Relaxed crystal structures

Li3Mn4O8 (R-3m), relaxed in r2SCAN+U:
{"group": "R-3m", "cell": {"a": 5.943, "c": 14.014}, "sites": [["Li", "9e", 0.5, 0, 0], ["Mn", "3a", 0, 0, 0], ["Mn", "9d", 0.5, 0, 0.5], ["O", "6c", 0, 0, 0.2552], ["O", "18h", 0.1447, 0.8553, 0.085]]}

Li4Mn5O12 (C2), relaxed in r2SCAN+U:
{"group": "C2", "cell": {"a": 5.665, "b": 16.707, "c": 4.959, "beta": 123.66}, "sites": [["Mn", "2a", 0, 0.54, 0], ["Mn", "2a", 0, 0.7085, 0], ["Mn", "2a", 0, 0.8809, 0], ["Mn", "2b", 0, 0.7924, 0.5], ["Mn", "2b", 0, 0.9642, 0.5], ["Li", "2a", 0, 0.0519, 0], ["Li", "2a", 0, 0.2201, 0], ["Li", "2b", 0, 0.6193, 0.5], ["Li", "2b", 0, 0.1346, 0.5], ["O", "4c", 0.2218, 0.6254, -0.0039], ["O", "4c", 0.2075, 0.7938, 0.9635], ["O", "4c", 0.2139, 0.9642, 0.9568], ["O", "4c", 0.1999, 0.8782, 0.4548], ["O", "4c", 0.213, 0.7135, 0.4618], ["O", "4c", 0.2568, 0.0406, 0.5447]]}
